Relaxed structures: InP0.5625Sb0.4375/In0.125Al0.875Sb on In0.125Al0.875Sb(110)

Each layer is strained to the substrate's lattice, and an alloy is one quasirandom cell.

Bulk InP0.5625Sb0.4375, strained in its (110) plane (16 In, 9 P and 7 Sb atoms), relaxed in r2SCAN+rVV10:
32
Lattice="8.7823 0 0 0 12.42 0 0 0 8.6727" pbc="T T T"
In 4.255 0.119 1.122
P 2.215 4.621 1.14
P 6.563 4.624 1.17
In 0.006 6.018 1.2
In 4.383 6.044 1.221
P 2.235 10.919 1.201
Sb 6.567 10.907 1.16
In 0.154 12.41 1.236
In 6.584 2.973 3.129
In 2.217 9.182 3.125
P 4.351 1.644 3.212
P 0.047 1.652 3.183
In 2.207 3.108 3.233
P 0.052 7.671 3.194
P 4.343 7.679 3.19
In 6.572 9.02 3.23
In 8.779 0.153 5.243
P 2.223 4.61 5.349
In 0.168 6.162 5.282
In 4.237 6.193 5.262
Sb 6.548 10.912 5.313
In 4.377 0.274 5.409
Sb 6.574 4.635 5.382
Sb 2.219 10.91 5.362
Sb 0.026 1.621 7.628
P 4.33 1.644 7.647
In 2.301 3.266 7.592
Sb 0.066 7.696 7.625
Sb 4.336 7.698 7.624
In 6.594 9.315 7.571
In 6.443 3.133 7.758
In 2.199 9.49 7.768

A superlattice of the two layers (28 Al, 36 In, 18 P and 46 Sb atoms), relaxed in r2SCAN:
128
Lattice="8.7823 0 0 0 12.42 0 0 0 34.9022" pbc="T T T"
P 6.589 4.565 1.011
P 2.198 10.746 1.036
In 4.399 6.03 1.092
In 8.776 6.045 1.113
Sb 6.594 10.722 1.054
P 2.195 4.639 1.162
In 0.133 12.311 1.154
In 4.269 12.306 1.209
In 6.584 2.887 2.991
In 2.205 9.076 3.029
P 0.052 1.555 3.102
P 4.346 7.581 3.133
P 4.347 1.543 3.184
In 2.204 3.036 3.188
P 0.045 7.578 3.182
In 6.577 8.912 3.181
In 8.78 0.067 5.173
In 0.167 6.044 5.244
In 4.24 6.09 5.201
Sb 6.542 10.833 5.245
P 2.229 4.506 5.32
Sb 6.57 4.518 5.28
Sb 2.226 10.825 5.26
In 4.377 0.202 5.394
In 6.597 9.235 7.51
Sb 0.027 1.523 7.564
P 4.331 1.552 7.627
In 2.301 3.169 7.557
Sb 0.061 7.601 7.576
Sb 4.343 7.606 7.561
In 6.447 3.039 7.679
In 2.199 9.396 7.671
In 4.258 0.016 9.762
P 2.216 4.54 9.76
P 6.564 4.532 9.765
In 0.003 5.935 9.837
In 4.388 5.962 9.843
P 2.234 10.815 9.786
Sb 6.57 10.802 9.798
In 0.155 12.312 9.843
In 6.585 2.876 11.722
In 2.215 9.091 11.725
P 4.35 1.546 11.849
P 0.049 1.553 11.792
In 2.207 3.021 11.841
P 0.053 7.573 11.846
P 4.343 7.592 11.824
In 6.576 8.925 11.883
In 8.773 0.047 13.849
P 2.229 4.541 13.944
In 4.251 6.113 13.904
In 4.389 0.152 14.034
Sb 6.568 4.547 13.965
In 0.155 6.08 13.956
Sb 2.217 10.811 13.96
Sb 6.557 10.797 13.99
In 2.326 3.164 16.14
Sb 0.016 1.581 16.185
P 4.35 1.525 16.279
In 6.429 3.052 16.33
Sb 0.026 7.629 16.313
Sb 4.371 7.6 16.297
In 2.211 9.34 16.331
In 6.578 9.296 16.326
Al 4.368 0.23 18.317
In 0.009 0.072 18.52
Sb 2.216 4.703 18.521
Al 0.008 6.206 18.539
Sb 6.451 10.986 18.543
Sb 6.567 4.719 18.611
Al 4.383 6.243 18.572
Sb 2.325 10.968 18.594
Sb 4.397 1.633 20.643
Sb 8.772 7.889 20.641
Al 2.215 3.18 20.703
Sb 4.398 7.858 20.702
Al 2.219 9.4 20.742
Al 6.559 9.414 20.686
Sb 8.777 1.71 20.796
Al 6.565 3.196 20.787
Al 4.405 0.053 22.828
Sb 2.196 4.857 22.77
Al 8.764 6.352 22.849
Al 8.767 0.058 22.881
Sb 6.579 4.787 22.929
Al 4.403 6.328 22.878
Sb 6.588 10.923 22.881
Sb 2.194 10.953 22.925
Sb 4.473 1.573 25.039
Sb 8.696 1.647 25.001
In 2.21 3.226 25.048
Al 6.569 3.222 25.098
Sb 4.385 7.831 25.078
Sb 0.003 7.853 25.073
Al 2.207 9.387 25.102
Al 6.573 9.371 25.063
Al 4.404 0.082 27.263
In 8.771 0.075 27.302
Sb 6.585 4.749 27.307
Al 4.402 6.312 27.285
Al 8.77 6.316 27.273
Sb 2.282 10.893 27.306
Sb 6.5 10.872 27.26
Sb 2.195 4.813 27.36
Sb 8.774 7.88 29.443
Sb 4.398 1.644 29.453
Al 2.215 3.207 29.493
Al 6.57 3.225 29.52
Sb 4.402 7.849 29.469
Al 2.213 9.391 29.515
Al 6.572 9.391 29.453
Sb 8.779 1.725 29.562
Al 4.401 0.089 31.643
Sb 2.202 4.818 31.606
Al 4.396 6.312 31.635
Al 8.779 6.314 31.608
Sb 6.587 10.952 31.609
Al 8.775 0.086 31.658
Sb 6.582 4.76 31.72
Sb 2.197 10.969 31.697
Al 6.59 9.318 33.729
Sb 8.705 1.606 33.834
Sb 0.037 7.837 33.797
Sb 4.36 7.845 33.802
Sb 4.465 1.596 33.851
In 2.194 3.233 33.925
Al 6.584 3.231 33.949
Al 2.198 9.457 33.928
